Relaxed structures: I4/mmm In(101) on P-43m Cu3TaSe4(110)

10 cells of In(101) on 2 of Cu3TaSe4(110), with [10-1] along [001]; the film is strained by −2.5% and −3.9% in the plane and +5.1% along its normal. The learned potential PET-MAD placed the film on the substrate, for up to three pairs of terminations. DFT then relaxed up to 6 Å on each side of the interface, with the rest of the substrate held and the rest of the film rigid, and the same atoms of each slab alone.

The interface (Cu30In50Se40Ta10), relaxed in r2SCAN+rVV10:
130
Lattice="5.6194 0 0 0 15.894 0 0 0 46.08" pbc="T T F"
Se 4.286 4.203 6.581
Se 4.286 12.15 6.581
Cu 3.056 6.09 7.077
Cu 3.056 14.037 7.077
Se 1.407 2.013 8.53
Ta 2.814 3.965 8.546
Se 1.407 9.96 8.53
Ta 2.814 11.912 8.546
Cu 0.009 3.996 8.598
Cu 0.009 11.943 8.598
Se 1.389 6.023 8.693
Se 1.389 13.97 8.693
Se 4.221 0.001 10.57
Cu 2.747 1.962 10.55
Se 4.204 3.929 10.562
Cu 2.856 5.931 10.619
Se 4.221 7.948 10.57
Cu 2.747 9.909 10.55
Se 4.204 11.876 10.562
Cu 2.856 13.878 10.619
Cu 0 0 12.566
Ta 2.81 0 12.566
Se 1.397 1.998 12.566
Se 1.397 5.949 12.566
Cu 0 7.947 12.566
Ta 2.81 7.947 12.566
Se 1.397 9.945 12.566
Se 1.397 13.896 12.566
Se 4.222 3.974 14.541
Se 4.222 11.921 14.541
Se 4.222 0 14.563
Cu 2.81 1.987 14.552
Cu 2.81 5.96 14.552
Se 4.222 7.947 14.563
Cu 2.81 9.934 14.552
Cu 2.81 13.907 14.552
Se 1.397 1.976 16.539
Cu 0 3.974 16.539
Ta 2.81 3.974 16.539
Se 1.397 5.971 16.539
Se 1.397 9.923 16.539
Cu 0 11.921 16.539
Ta 2.81 11.921 16.539
Se 1.397 13.918 16.539
Se 4.222 0 18.515
Cu 2.81 1.987 18.526
Se 4.222 3.974 18.537
Cu 2.81 5.96 18.526
Se 4.222 7.947 18.515
Cu 2.81 9.934 18.526
Se 4.222 11.921 18.537
Cu 2.81 13.907 18.526
Cu 0 0 20.513
Ta 2.81 0 20.513
Se 1.397 1.998 20.513
Se 1.397 5.949 20.513
Cu 0 7.947 20.513
Ta 2.81 7.947 20.513
Se 1.397 9.945 20.513
Se 1.397 13.896 20.513
Se 4.192 3.953 22.403
Se 4.247 11.924 22.448
Se 4.236 0.002 22.502
Cu 2.794 1.962 22.491
Cu 2.814 5.955 22.501
Se 4.225 7.948 22.511
Cu 2.806 9.947 22.505
Cu 2.844 13.906 22.474
Cu 0.026 3.91 24.326
Ta 2.821 3.925 24.438
Cu 0.056 11.996 24.418
Se 1.434 1.938 24.494
Se 1.394 5.921 24.501
Se 1.451 9.982 24.532
Ta 2.86 11.963 24.467
Se 1.472 13.991 24.488
In 3.72 8.129 26.027
Se 4.31 3.972 26.34
Se 4.298 12.08 26.398
Cu 2.795 14.011 26.519
Cu 2.533 5.644 26.705
In 1.767 0.518 27.528
In 1.536 10.319 28.21
In 1.144 7.295 28.257
In 1.466 3.707 28.468
In 4.46 14.794 28.489
In 4.498 1.926 28.634
In 4.316 9.526 28.744
In 1.417 13.255 28.656
In 4.012 6.222 28.876
In 2.567 1.897 31.242
In 5.373 3.576 31.224
In 2.81 8.26 31.217
In 2.799 11.493 31.193
In 2.64 14.701 31.176
In 5.448 0.384 31.313
In 2.627 4.974 31.303
In 5.413 13.159 31.29
In 0.095 6.804 31.375
In 0.095 10.059 31.374
In 5.318 0.366 34.322
In 2.509 1.956 34.322
In 5.318 3.545 34.322
In 2.509 5.135 34.322
In 5.318 6.724 34.322
In 2.509 8.313 34.322
In 5.318 9.903 34.322
In 2.509 11.492 34.322
In 5.318 13.081 34.322
In 2.509 14.671 34.322
In 3.47 0.359 37.121
In 0.66 1.948 37.121
In 3.47 3.538 37.121
In 0.66 5.127 37.121
In 3.47 6.716 37.121
In 0.66 8.306 37.121
In 3.47 9.895 37.121
In 0.66 11.485 37.121
In 3.47 13.074 37.121
In 0.66 14.663 37.121
In 1.622 0.361 39.913
In 4.432 1.95 39.913
In 1.622 3.54 39.913
In 4.432 5.129 39.913
In 1.622 6.718 39.913
In 4.432 8.308 39.913
In 1.622 9.897 39.913
In 4.432 11.487 39.913
In 1.622 13.076 39.913
In 4.432 14.665 39.913

The strained slab of I4/mmm In(101) alone (In50), relaxed in r2SCAN+rVV10:
50
Lattice="5.6194 0 0 0 15.894 0 0 0 25.6" pbc="T T F"
In 1.68 0.598 7.092
In 4.487 2.186 7.092
In 1.675 3.777 7.092
In 4.484 5.365 7.09
In 1.675 6.957 7.094
In 4.488 8.545 7.093
In 1.679 10.136 7.095
In 4.489 11.724 7.091
In 1.679 13.314 7.092
In 4.489 14.902 7.094
In 2.687 2.188 9.95
In 2.692 5.366 9.949
In 5.492 13.314 9.95
In 5.494 0.599 9.95
In 5.5 3.778 9.95
In 5.501 6.956 9.952
In 2.69 8.545 9.95
In 5.496 10.135 9.951
In 2.684 11.725 9.951
In 2.682 14.903 9.95
In 3.578 0.598 12.801
In 0.768 2.188 12.801
In 3.578 3.777 12.801
In 0.768 5.366 12.801
In 3.578 6.956 12.801
In 0.768 8.545 12.801
In 3.578 10.135 12.801
In 0.768 11.724 12.801
In 3.578 13.313 12.801
In 0.768 14.903 12.801
In 1.729 0.591 15.6
In 4.538 2.18 15.6
In 1.729 3.769 15.6
In 4.538 5.359 15.6
In 1.729 6.948 15.6
In 4.538 8.538 15.6
In 1.729 10.127 15.6
In 4.538 11.716 15.6
In 1.729 13.306 15.6
In 4.538 14.895 15.6
In 5.501 0.593 18.391
In 2.691 2.182 18.391
In 5.501 3.772 18.391
In 2.691 5.361 18.391
In 5.501 6.95 18.391
In 2.691 8.54 18.391
In 5.501 10.129 18.391
In 2.691 11.719 18.391
In 5.501 13.308 18.391
In 2.691 14.897 18.391
